Relaxed surfaces of OSK4 (Pnna)

Miller indices refer to the conventional cell with roughly a = 7.0 Å, b = 14.4 Å, c = 7.2 Å. A slab's termination, or an adsorbate's site, needn't be the most stable one. Unless it was free, the lattice is the bulk crystal's, which may come from another functional.

A (121) slab (48 K, 12 O and 12 S atoms), relaxed in r2SCAN with the first 26 atoms held:
72
Lattice="10.1299 0 0 -0.0988 17.2173 0 0 0 27.4458" pbc="T T F"
K 4.738 3.958 11.475
K 5.194 7.961 11.875
K 3.422 11.814 12.509
K 9.683 15.895 12.466
K 7.33 12.009 12.577
K 0.2 7.12 12.694
K 1.445 2.925 12.894
K 7.667 3.051 13.058
O 9.777 4.632 13.5
S 2.699 8.932 13.506
S 7.764 8.932 13.506
O 9.727 13.241 13.5
K 4.688 15.375 13.518
S 2.217 0.007 13.94
S 7.282 0.007 13.94
O 5.27 4.307 13.946
K 0.129 10.782 13.928
O 5.22 12.916 13.946
K 7.379 5.888 14.387
K 3.472 6.014 14.552
K 4.717 1.819 14.752
K 7.618 14.147 14.868
K 1.396 14.342 14.937
K 5.265 10.262 14.98
K 9.852 0.978 15.57
K 0.179 4.981 15.971
K 0.192 10.087 8.45
K 8.588 14.581 8.405
K 6.078 5.671 8.545
K 5.089 9.955 8.532
K 4.612 1.352 8.58
K 2.298 14.949 8.687
K 2.329 6.154 8.929
K 9.841 1.211 9.178
S 7.734 11.724 9.348
S 2.64 11.846 9.397
O 4.664 7.527 9.452
K 5.174 13.684 9.696
O 4.472 16.174 9.666
S 7.172 2.945 9.755
S 2.199 3.058 9.822
O 0.07 15.848 9.816
O 0.261 7.563 9.88
K 8.183 8.693 10.421
K 9.686 4.855 10.507
K 2.407 8.855 10.46
K 6.614 0.005 10.862
K 0.137 13.144 10.917
K 2.385 17.181 10.87
K 4.681 13.013 16.528
K 8.433 8.934 16.584
K 2.433 8.976 16.576
K 5.361 4.084 16.939
K 2.509 0.085 16.985
K 6.863 0.246 17.025
O 4.655 1.376 17.566
S 2.717 5.881 17.624
O 4.748 10.308 17.63
S 7.874 5.994 17.691
K 9.773 12.473 17.749
O 0.346 9.982 17.779
O 0.253 1.412 17.994
S 2.178 14.311 18.048
S 7.214 14.433 18.098
K 5.205 7.728 18.267
K 2.588 2.785 18.517
K 2.52 11.207 18.759
K 8.969 3.268 18.901
K 0.305 7.587 18.866
K 9.859 16.202 18.914
K 6.36 11.575 19.041
K 4.626 16.069 18.996

A (111) slab (48 K, 12 O and 12 S atoms), relaxed in r2SCAN with the first 28 atoms held:
72
Lattice="10.1299 0 0 5.0155 14.815 0 0 0 29.8151" pbc="T T F"
K 10.379 6.78 12.516
K 11.575 13.968 12.54
O 4.761 0.96 12.65
K 7.667 14.134 12.663
O 10.384 0.771 13.169
K 2.364 2.413 13.156
K 8.586 2.579 13.279
K 9.782 9.767 13.303
S 7.282 11.452 14.351
S 12.347 11.452 14.351
K 3.521 5.857 14.472
K 7.429 6.064 14.484
K 4.787 9.558 14.457
K 4.717 13.418 14.631
K 5.293 1.979 14.928
O 9.826 7.502 15.03
O 5.319 7.313 15.549
K 9.852 12.836 15.65
K 10.429 1.397 15.947
K 10.358 5.257 16.121
K 7.717 8.751 16.094
K 11.624 8.958 16.106
S 2.798 3.363 16.227
S 7.863 3.363 16.227
K 5.364 5.048 17.276
K 6.559 12.236 17.299
K 12.782 12.402 17.423
O 4.761 14.044 17.409
K 1.134 0.401 7.647
K 7.372 0.698 7.947
K 3.569 3.752 8.493
K 7.676 3.665 8.619
O 9.613 1.882 8.678
O 5.502 2.362 8.749
K 4.611 11.201 8.807
K 9.825 11.245 9.442
S 7.181 13.001 9.517
S 12.313 12.993 9.649
K 4.678 0.189 9.912
K 8.368 7.847 9.888
K 12.495 7.878 9.869
K 10.397 3.444 10.466
O 4.597 9.23 10.523
K 14.803 14.773 10.669
O 10.324 9.006 10.814
K 5.416 3.093 11.268
S 2.795 5.074 11.322
S 7.89 5.189 11.407
K 5.25 6.956 11.408
K 12.612 10.5 11.46
K 6.41 10.777 11.482
K 7.485 0.701 17.91
K 3.423 0.748 17.964
K 4.743 8.016 18.048
O 10.359 13.769 18.021
K 8.575 4.249 19.098
K 2.487 4.294 19.127
S 12.413 9.732 19.149
S 7.256 9.719 19.201
K 9.904 7.9 19.335
K 9.854 11.587 19.325
K 0.167 0.297 19.822
O 4.813 5.867 19.785
O 10.544 5.587 20.083
K 4.738 10.971 20.372
K 5.406 0.03 20.646
K 2.613 6.94 20.748
S 2.774 1.677 20.801
S 7.827 1.9 20.84
K 6.719 7.064 20.784
K 5.202 3.602 21.144
K 10.454 3.491 21.754

A (121) slab (80 K, 20 O and 20 S atoms), relaxed in r2SCAN with the first 48 atoms held:
120
Lattice="10.1299 0 0 -0.0988 17.2173 0 0 0 35.6367" pbc="T T F"
S 2.217 0.007 13.94
S 7.282 0.007 13.94
O 5.27 4.307 13.946
K 0.129 10.782 13.928
O 5.22 12.916 13.946
K 7.379 5.888 14.387
K 3.472 6.014 14.552
K 4.717 1.819 14.752
K 7.618 14.147 14.868
K 1.396 14.342 14.937
K 5.265 10.262 14.98
K 9.852 0.978 15.57
K 0.179 4.981 15.971
K 8.537 8.835 16.604
K 4.667 12.915 16.562
K 2.314 9.03 16.673
K 5.314 4.141 16.79
K 6.461 17.163 16.989
K 2.652 0.071 17.154
O 4.761 1.652 17.595
S 2.749 5.952 17.601
S 7.814 5.952 17.601
O 4.712 10.261 17.595
K 9.803 12.395 17.613
O 0.254 1.327 18.042
K 5.244 7.802 18.023
O 0.205 9.936 18.042
S 2.168 14.245 18.035
S 7.233 14.245 18.035
K 2.364 2.909 18.483
K 8.586 3.034 18.647
K 9.732 16.057 18.847
K 2.602 11.167 18.964
K 6.51 11.362 19.032
K 0.249 7.282 19.075
K 4.738 15.216 19.666
K 5.293 2.001 20.066
K 3.521 5.855 20.7
K 9.782 9.935 20.657
K 7.429 6.05 20.768
K 0.299 1.161 20.885
K 1.445 14.183 21.085
K 7.667 14.309 21.249
S 2.798 2.972 21.697
S 7.863 2.972 21.697
O 9.826 7.281 21.69
K 4.787 9.415 21.709
O 9.777 15.89 21.69
K 8.654 14.533 8.367
K 0.235 10.017 8.517
K 4.62 1.321 8.648
K 6.092 5.651 8.57
K 5.129 9.908 8.679
K 2.329 14.923 8.762
K 2.348 6.165 8.993
K 9.853 1.214 9.145
S 7.767 11.7 9.338
S 2.671 11.823 9.436
O 4.727 7.47 9.617
S 7.179 2.932 9.741
K 5.215 13.648 9.699
S 2.197 3.064 9.807
O 0.074 15.849 9.8
O 4.491 16.144 9.79
O 0.292 7.592 9.925
K 8.14 8.668 10.44
K 9.68 4.887 10.529
K 2.488 8.848 10.558
K 0.133 13.105 10.907
K 2.36 17.202 10.89
K 6.61 17.197 10.85
K 4.731 3.961 11.455
K 5.221 7.676 12.103
K 9.68 15.849 12.455
K 3.398 11.845 12.557
K 7.313 11.965 12.566
K 0.208 7.188 12.688
K 1.403 2.966 12.854
K 7.645 3.062 13.002
K 4.685 15.379 13.243
O 9.735 4.686 13.439
S 7.752 8.922 13.528
O 9.725 13.238 13.462
S 2.734 8.934 13.602
S 2.183 11.263 22.034
S 7.294 11.275 22.109
O 5.322 6.959 22.175
O 5.312 15.511 22.198
K 0.232 4.818 22.394
K 7.401 17.135 22.635
K 3.613 0.014 22.783
K 4.709 13.009 22.948
K 7.734 8.232 23.07
K 1.519 8.352 23.08
K 5.367 4.348 23.181
K 9.826 12.521 23.533
K 0.186 16.236 24.181
K 2.557 2.995 24.746
K 4.783 7.092 24.73
K 8.437 3 24.786
K 2.429 11.349 25.079
K 5.367 15.31 25.108
K 6.906 11.529 25.197
O 4.625 12.605 25.712
O 0.425 4.053 25.847
O 4.843 4.348 25.836
S 2.72 17.133 25.829
S 7.966 0.048 25.896
K 9.831 6.55 25.938
O 0.189 12.727 26.019
S 2.245 8.374 26.2
S 7.28 8.497 26.299
K 5.293 1.766 26.492
K 2.569 14.032 26.644
K 2.587 5.274 26.874
K 0.396 1.659 26.988
K 9.917 10.289 26.958
K 4.682 10.18 27.12
K 8.955 14.546 27.067
K 6.393 5.664 27.269
